Relaxed structures: amorphous Si55Al20B15Ca10 oxide

A learned potential made each cell by melting and quenching, and DFT then relaxed it at 0 K.

A cell of the glass, with its volume free (Al7B5Ca4O62Si20), relaxed in r2SCAN+rVV10:
98
Lattice="10.8393 0 0 0 10.8393 0 0 0 10.8393" pbc="T T T"
Si 1.814 1.486 0.097
B 5.908 10.67 0.059
O 0.286 5.699 0.212
Ca 8.728 5.286 0.252
B 1.238 6.67 0.307
O 5.516 3.553 0.377
Al 1.02 4.169 0.71
Si 5.867 8.086 0.758
O 4.83 0 0.958
O 7.277 7.37 1.107
O 1.206 7.684 1.212
O 10.362 3.458 1.271
Si 0.247 8.972 1.425
O 2.187 1.43 1.67
O 9.551 8.54 1.699
Si 5.912 3.639 1.945
O 8.935 1.372 2.03
O 2.116 4.502 1.981
O 7.207 4.602 2.141
O 5.185 8.598 2.146
O 7.008 10.428 2.182
Si 8.411 7.604 2.308
O 6.398 2.149 2.393
O 9.002 6.09 2.439
Si 5.378 10.197 2.359
Si 9.878 2.601 2.524
O 0.785 9.939 2.567
Si 7.519 1.039 2.702
O 4.626 4.062 2.813
Si 3.112 4.419 3.209
Al 1.858 1.687 3.377
O 0.148 1.992 3.521
Si 8.26 5.013 3.542
O 8.977 3.494 3.572
O 7.804 8.08 3.678
O 5 0.046 3.758
O 3.113 5.795 4.036
O 2.556 8.494 4.144
O 2.555 3.178 4.211
Al 1.342 9.705 4.19
O 7.561 0.856 4.33
O 6.938 5.08 4.558
O 2.187 0.427 4.704
O 9.268 5.672 4.775
Si 2.456 7.062 4.809
Si 6.131 0.24 4.981
O 0.881 6.766 5.061
Al 7.546 8.381 5.331
O 0.022 9.643 5.281
Ca 9.723 2.455 5.616
Si 10.613 5.746 5.631
O 6.384 9.626 5.581
O 0.411 4.261 5.713
Al 1.959 3.41 6.026
O 5.667 1.297 6.052
Si 6.74 5.536 6.1
B 9.821 9.815 6.086
O 3.301 7.094 6.204
O 0.878 1.909 6.342
Si 2.153 0.908 6.353
O 6.906 7.126 6.369
O 8.876 8.875 6.386
O 5.223 5.137 6.518
O 9.635 0.253 6.678
O 3.186 2.095 6.759
Si 3.846 5.826 7.02
O 2.755 4.628 7.089
O 7.846 4.823 7.096
O 10.151 6.252 7.119
O 2.231 10.509 7.419
Al 5.776 0.979 7.737
O 7.338 0.133 7.988
Si 8.965 5.637 8.022
Si 8.86 0.588 8.071
O 9.061 2.212 8.105
Ca 7.326 8.58 8.33
O 4.714 10.591 8.363
O 4.142 6.384 8.519
O 5.594 2.465 8.634
Ca 3.533 3.215 8.784
Si 3.199 10.323 8.758
O 9.651 4.372 8.861
B 8.9 3.23 9.027
O 8.311 6.64 9.083
O 3.126 8.801 9.35
O 9.544 10.625 9.296
Si 3.587 7.292 9.74
O 2.736 0.632 9.866
O 8.029 3.218 10.054
Al 6.419 2.521 10.153
B 10.555 10.745 10.22
O 2.33 6.488 10.33
O 6.648 0.845 10.498
O 0.258 1.112 10.537
O 1.903 3.061 10.457
O 6.236 9.328 10.551
O 4.827 7.179 10.788
O 0.209 9.616 10.773

A cell of the glass, with its volume free (Al8B6Ca3O64Si20), relaxed in r2SCAN+rVV10:
101
Lattice="11.3407 0 0 0 11.3407 0 0 0 11.3407" pbc="T T T"
Si 5.625 6.987 0.138
O 11.006 3.488 0.606
B 1.973 7.962 0.624
O 0.613 8.132 0.589
O 8.692 2.224 0.8
Si 11.035 6.798 0.762
O 9.441 7.128 0.772
O 6.881 6.512 1.06
O 4.978 8.112 1.103
O 4.474 0.306 1.269
Ca 6.33 2.025 1.31
Si 10.12 2.511 1.552
O 10.886 1.16 1.847
Si 8.272 6.883 1.829
O 2.524 7.725 2.039
O 0.13 6.204 2.191
Si 4.075 8.22 2.417
O 2.107 0.004 2.522
O 8.348 5.512 2.717
Si 3.675 11.237 2.679
O 1.723 2.741 2.774
Al 0.901 1.177 2.908
O 9.842 3.34 2.944
O 8.241 8.115 2.859
O 5.537 3.217 2.992
O 4.067 9.692 2.981
Al 1.492 6.652 3.155
O 2.549 5.274 3.294
O 4.742 7.331 3.647
Si 9.21 4.558 3.745
Ca 6.13 5.173 3.663
O 4.374 0.76 3.824
Si 2.087 3.852 3.814
B 7.997 8.769 4.051
Al 4.819 2.334 4.298
O 6.675 9.066 4.321
O 0.246 1.159 4.511
O 10.231 5.495 4.576
O 7.999 4.061 4.727
O 1.39 7.508 4.651
O 3.327 3.204 4.883
Si 5.529 8.101 4.921
O 8.959 9.101 4.932
O 1.148 3.987 5.194
O 6.354 6.771 5.511
O 5.734 2.489 5.768
O 4.606 8.848 5.955
Si 0.408 0.945 6.053
Si 2.211 3.241 6.184
Si 10.163 5.682 6.207
Si 1.496 7.161 6.198
O 0.644 10.711 6.329
Al 8.13 3.745 6.467
O 2.826 6.255 6.501
O 8.901 6.754 6.465
O 6.081 11.254 6.456
O 1.714 1.791 6.636
Al 9.258 9.43 6.581
O 0.198 6.33 6.728
Si 6.273 1.434 6.833
Si 7.33 6.458 6.838
O 7.905 1.989 6.94
O 9.739 4.283 6.857
O 10.482 1.421 6.959
Al 4.884 10.171 7.09
O 7.066 4.928 7.207
O 1.707 8.441 7.209
O 8.675 10.862 7.302
O 2.801 4.084 7.43
B 3.031 5.439 7.564
O 10.553 8.94 7.569
Si 0.645 9.666 7.565
Si 9.118 1.003 7.706
O 3.509 10.909 7.8
O 7.033 7.635 7.902
O 5.709 1.649 8.331
O 5.366 9.189 8.542
O 3.451 5.961 8.773
B 6.165 8.154 8.838
O 1.202 10.372 8.904
Al 2.505 0.279 9.031
Ca 3.131 8.816 9.118
O 9.027 1.371 9.245
O 4.895 3.923 9.313
O 2.265 1.943 9.401
O 0.556 3.586 9.486
Si 5.523 2.499 9.665
B 1.822 3.145 9.779
O 9.365 4.111 10.033
Si 3.862 4.933 10.02
O 6.126 7.574 10.082
Al 8.594 2.606 10.388
O 6.872 2.765 10.476
O 2.614 4.064 10.518
Si 10.873 4.29 10.534
O 3.321 11.047 10.541
O 4.713 1.665 10.812
O 11.296 5.833 10.829
O 2.799 7.888 10.983
O 4.634 5.726 11.213
B 4.09 0.501 11.279

A cell of the glass, with its volume free (Al7B5Ca4O62Si20), relaxed in r2SCAN+rVV10:
98
Lattice="10.9645 0 0 0 10.9645 0 0 0 10.9645" pbc="T T T"
O 6.154 8.906 0.117
Al 8.105 1.242 0.225
O 6.596 0.469 0.577
O 7.894 2.923 0.591
O 1.372 4.647 0.647
O 10.316 8.604 0.635
B 5.005 5.86 0.869
Ca 0.781 6.723 0.946
Si 7.011 7.751 0.852
Si 10.382 10.218 1.068
O 9.054 0.161 1.27
O 5.978 6.672 1.432
Si 3.805 0.536 1.524
O 4.626 4.756 1.505
O 4.071 2.121 1.811
O 2.271 0.36 1.932
Ca 1.795 2.812 2.01
Si 7.941 3.576 2.024
O 8.275 5.177 2.03
O 7.885 8.403 2.082
O 4.818 10.47 2.249
Al 9.608 8.276 2.289
O 10.036 6.639 2.69
O 10.623 9.729 2.688
O 9.223 3.014 2.83
O 6.507 3.191 2.834
Al 4.605 3.541 2.765
Ca 7.269 10.521 2.826
B 9.022 5.741 3.041
O 3.079 8.385 3.469
Al 4.314 9.594 3.646
O 0.581 2.045 3.692
O 3.154 4.214 3.694
Ca 1.327 10.873 3.936
Si 10.01 2.278 4.058
O 5.824 8.984 4.132
O 9.218 0.898 4.238
O 6.458 1.055 4.241
B 6.438 2.541 4.184
O 8.752 5.452 4.344
O 4.944 2.659 4.525
B 2.456 7.811 4.538
O 3.826 0.063 4.634
O 2.489 6.508 4.877
Si 5.01 1.079 5.08
O 7.28 3.194 5.06
Si 3.276 5.063 5.091
O 8.054 9.551 5.091
O 9.831 3.321 5.348
Si 8.474 4.21 5.346
O 1.702 8.733 5.27
O 4.815 5.332 5.498
Si 6.696 8.749 5.475
Al 9.122 10.808 5.597
O 6.954 7.218 5.783
O 10.833 10.362 5.789
O 10.214 7.735 5.979
Si 0.394 8.922 6.208
O 2.473 4.427 6.415
Al 6.065 5.97 6.512
O 5.352 0.916 6.639
O 7.811 4.891 6.744
O 5.796 9.344 6.708
O 8.624 0.588 7.031
O 0.442 5.838 7.35
Si 10.564 7.184 7.492
Si 5.216 10.547 7.611
Si 1.809 5.072 7.758
O 0.587 8.496 7.791
O 9.005 2.987 8.067
O 5.516 6.225 8.128
O 3.669 10.514 8.094
O 6.32 3.291 8.177
Si 7.747 3.963 8.159
Si 9.226 1.364 8.26
O 10.838 1.143 8.497
O 2.851 6.098 8.491
O 9.357 7.04 8.533
B 5.133 3.073 8.864
O 1.231 4.073 8.922
O 6.062 10.472 9.018
Si 4.34 5.732 9.1
O 4.78 1.84 9.163
O 4.326 4.116 9.199
Al 3.506 0.729 9.363
O 7.914 4.978 9.384
O 8.544 0.913 9.61
Si 8.91 6.15 9.811
O 2.1 1.492 9.898
Si 0.533 1.297 9.962
Si 0.48 4.183 10.355
O 10.31 5.45 10.386
O 4.453 6.299 10.619
Si 5.805 10.41 10.607
O 10.899 2.671 10.703
O 8.122 7.083 10.836
O 0.302 0.025 10.949
O 4.177 10.91 10.888

A cell of the glass, with its volume free (Al7B5Ca4O62Si20), relaxed in r2SCAN+rVV10:
98
Lattice="10.719 0 0 0 10.719 0 0 0 10.719" pbc="T T T"
Al 7.892 2.111 0.047
O 2.374 0.975 0.159
O 1.395 4.218 0.246
O 3.737 5.328 0.311
O 8.64 3.636 0.55
Si 2.134 5.602 0.546
O 7.877 6.123 0.49
O 3.821 9.478 0.462
O 10.632 7.711 0.58
Ca 0.237 0.487 0.656
O 8.553 0.695 0.969
O 6.393 2.336 1.086
O 6.302 9.946 1.1
Ca 2.94 2.824 1.195
Si 8.223 4.871 1.468
O 8.561 8.882 1.571
Si 4.883 9.485 1.686
Si 7.741 10.254 1.738
Si 9.987 8.293 1.941
O 1.789 5.987 2.118
O 4.93 7.98 2.296
O 0.929 2.05 2.401
Si 6.153 3.16 2.405
O 9.535 5.066 2.393
O 7.008 4.543 2.475
O 0.264 9.478 2.458
O 4.619 3.683 2.646
O 4.48 10.568 2.861
B 10.135 5.937 3.209
O 9.842 7.248 3.159
B 1.605 5.24 3.258
O 7.598 10.58 3.326
O 2.477 4.245 3.602
B 0.855 2.084 3.653
O 6.409 2.232 3.703
Si 4.92 7.564 3.865
O 2.109 10.498 3.913
Si 4.062 4.422 4.044
O 0.442 5.388 4.019
O 4.283 6.053 4.049
Si 0.883 9.387 4.044
Si 7.553 1.18 4.226
Si 3.677 10.301 4.271
O 8.939 2.002 4.388
O 6.367 7.709 4.531
O 1.428 7.997 4.5
O 3.977 8.717 4.592
O 0.846 2.118 4.931
O 10.477 10.124 4.955
O 4.639 3.6 5.283
O 4.031 0.578 5.497
O 7.044 1.144 5.771
Al 0.276 0.733 5.903
Al 5.77 2.437 6.048
Al 8.625 2.578 6.035
O 2.148 4.968 6.078
Ca 2.777 7.246 6.146
O 9.489 4.176 6.245
Si 6.366 7.537 6.193
Al 0.334 5.039 6.285
O 7.432 6.367 6.428
O 7.153 3.469 6.612
O 10.668 6.679 6.599
O 4.894 7.284 6.708
O 1.623 0.158 6.887
O 7.069 8.882 6.852
O 9.655 1.389 6.986
Al 8.044 4.943 7.032
Al 3.27 1.026 7.068
B 10.694 7.831 7.246
O 2.609 2.595 7.44
Si 2.361 4.162 7.503
O 1.221 8.441 7.545
O 4.985 1.763 7.554
O 9.601 8.47 7.73
O 0.806 4.395 7.965
Si 8.078 8.863 8.096
O 3.442 5.061 8.365
Si 1.421 9.876 8.359
Si 9.451 0.776 8.528
O 3.024 10.403 8.643
O 8.261 10.401 8.648
O 8.363 5.271 8.755
O 0.143 0.061 8.854
Si 5.448 2.02 9.12
O 7.014 2.163 9.234
O 7.549 7.819 9.24
O 5.856 5.728 9.484
Si 4.469 4.92 9.616
Si 7.399 6.256 9.647
O 9.473 1.92 9.653
Ca 10.242 4.088 9.702
O 4.663 3.312 9.773
O 4.868 0.779 9.966
O 1.319 9.152 9.993
Si 3.477 0.022 10.223
O 1.805 6.841 10.273
B 1.027 7.938 10.509

A cell of the glass, with its volume free (Al8B6Ca3O64Si20), relaxed in r2SCAN+rVV10:
101
Lattice="11.2349 0 0 0 11.2349 0 0 0 11.2349" pbc="T T T"
O 7.925 4.647 0.019
O 1.137 1.564 0.327
Si 6.369 5.005 0.324
O 7.616 1.773 0.541
O 0.751 4.169 0.545
Si 0.057 2.672 0.647
O 2.654 7.837 0.8
Ca 9.854 5.263 1.146
O 6.258 8.337 1.302
Ca 4.392 9.92 1.292
O 6.518 11.018 1.338
B 2.856 7.08 1.938
O 6.314 5.155 1.984
O 10.732 2.644 2.178
O 3.89 0.712 2.308
O 2.302 5.932 2.263
O 8.908 7.041 2.347
Al 7.166 0.955 2.486
O 6.064 2.519 2.634
O 8.416 3.748 2.721
O 3.75 7.77 2.786
Si 6.818 3.965 2.965
O 8.699 1.198 3.196
O 10.933 5.707 3.186
Ca 6.88 7.553 3.181
Si 4.73 1.581 3.294
Si 9.527 2.574 3.252
O 11.11 8.378 3.328
Si 10.074 7.074 3.438
Al 1.395 5.465 3.699
O 5.127 9.499 3.839
O 5.952 0.561 3.912
Si 3.867 8.519 4.199
O 4.053 2.597 4.333
O 1.758 3.897 4.327
O 2.399 9.491 4.311
O 6.465 4.496 4.423
Si 0.981 8.406 4.511
O 10.043 3.029 4.671
O 1.605 6.962 4.669
B 5.465 10.656 4.735
O 1.955 1.136 4.8
O 9.393 7.173 4.929
Si 2.557 2.706 5.033
Si 2.633 11.011 5.321
O 4.215 11.065 5.378
O 4.063 7.662 5.493
O 6.462 10.334 5.705
O 0.326 9.118 5.78
O 6.687 7.955 5.914
Si 6.74 4.521 6.035
O 8.319 5.052 6.113
Al 9.891 3.83 6.161
Si 9.405 6.348 6.346
O 10.684 5.363 6.443
B 6.799 9.219 6.362
O 2.678 2.896 6.614
O 6.829 3.044 6.64
Al 5.252 7.135 6.646
O 5.676 5.48 6.682
O 2.005 10.496 6.718
B 1.02 9.55 6.894
O 9.386 2.714 7.342
O 7.542 0.761 7.531
O 8.977 7.214 7.591
Si 7.872 2.34 7.701
O 7.24 9.456 7.738
O 0.727 8.999 8.064
O 4.942 7.821 8.169
Al 2.807 3.065 8.309
Si 6.749 10.93 8.398
O 5.108 11.056 8.432
Al 8.445 8.382 8.735
O 4.27 3.713 8.992
O 2.94 1.419 9.099
O 7.543 2.733 9.208
O 1.496 3.82 9.202
O 9.672 9.441 9.238
B 4.298 8.149 9.285
O 2.962 7.91 9.442
Si 11.229 9.636 9.378
O 0.398 11.171 9.478
Si 4.164 0.429 9.628
O 7.265 10.942 9.943
O 7.609 7.916 10.144
Al 1.731 0.611 10.274
B 4.316 4.044 10.287
O 5.019 8.735 10.346
O 1.189 6.238 10.439
Si 1.696 4.689 10.537
Si 1.866 7.699 10.602
O 0.671 8.778 10.607
O 3.152 10.762 10.55
O 5.212 1.084 10.677
Al 8.312 2.998 10.697
O 10.003 2.904 10.946
O 5.766 6.329 10.921
O 3.26 4.629 10.978
Si 6.28 7.881 11.012
O 5.449 3.801 11.059
Si 6.679 0.592 11.171

A cell of the glass, with its volume free (Al7B5Ca4O62Si20), relaxed in r2SCAN+rVV10:
98
Lattice="11.0841 0 0 0 11.0841 0 0 0 11.0841" pbc="T T T"
O 3.723 0.058 0.058
Si 4.848 8.086 0.109
O 6.068 0.41 0.325
O 2.141 1.969 0.356
O 4.968 6.48 0.366
O 6.211 8.878 0.53
Si 1.92 3.512 0.949
O 9.676 7.453 0.947
O 3.3 4.404 0.955
O 3.634 8.577 1.084
Si 2.734 0.69 1.192
Si 9.232 3.489 1.276
Si 6.557 10.283 1.288
Si 4.324 5.52 1.519
O 9.604 1.933 1.563
O 7.642 3.679 1.613
O 8.092 10.648 1.566
O 1.679 10.709 1.803
O 9.989 4.663 2.074
Al 9.567 6.384 2.224
Si 9.048 0.627 2.354
O 3.58 1.253 2.419
O 5.498 4.848 2.386
O 1.454 3.283 2.46
O 1.486 7.831 2.49
Si 3.087 7.987 2.475
Si 7.063 4.714 2.709
O 3.649 6.482 2.652
O 5.74 10.259 2.701
O 10.342 10.849 2.728
O 7.892 6.092 2.908
O 5.654 2.063 3.105
Si 0.768 10.75 3.179
B 4.341 2.034 3.265
O 8.335 1.169 3.679
O 10.336 7.059 3.744
O 3.636 8.973 3.689
Si 0.669 7.818 3.903
Al 1.849 2.528 3.973
Si 5.04 9.732 4.033
O 1.421 0.795 4.132
Al 7.062 2.199 4.085
O 3.628 2.718 4.248
O 7.174 4 4.203
O 0.733 9.456 4.225
O 6.058 8.716 4.808
Ca 8.593 5.874 5.148
O 1.615 7.218 5.059
O 4.661 10.924 5.136
O 0.963 3.154 5.289
O 6.447 1.822 5.666
Ca 5.097 3.907 5.66
B 10.947 3.275 5.997
Ca 2.056 10.51 6.031
O 10.374 4.579 6.055
Si 5.659 0.566 6.304
Al 2.349 6.567 6.432
Si 6.351 8.829 6.412
O 3.516 5.297 6.567
O 10.273 2.352 6.756
O 7.586 7.853 6.765
O 6.603 10.397 6.772
O 7.638 4.665 6.88
O 9.77 6.766 6.979
O 5.044 8.279 7.165
Si 10.641 5.47 7.388
O 0.98 0.523 7.527
O 4.897 1.286 7.514
O 1.089 5.927 7.494
B 7.547 3.744 7.718
O 9.536 9.325 7.682
O 2.629 7.769 7.776
Si 8.872 7.863 7.819
O 3.369 10.241 7.919
Si 10.771 1.355 7.954
O 2.597 3.19 8.076
O 5.056 4.035 8.087
Si 3.473 4.503 8.097
Si 3.882 8.776 8.196
O 9.574 0.426 8.479
O 7.312 2.76 8.501
Al 5.556 2.466 8.648
O 10.362 4.713 8.753
B 9.715 10.168 8.805
Ca 2.64 1.197 8.956
Al 1.771 6.694 9.041
O 0.136 2.282 9.244
O 3.081 5.58 9.241
O 8.731 7.386 9.313
O 4.397 8.424 9.688
Si 10.784 3.677 9.933
O 0.518 7.36 9.903
O 9.978 9.697 10.022
O 4.797 1.876 10.077
Al 10.044 7.955 10.446
O 9.414 3.616 10.762
B 4.898 0.799 10.876
O 0.895 4.154 10.939
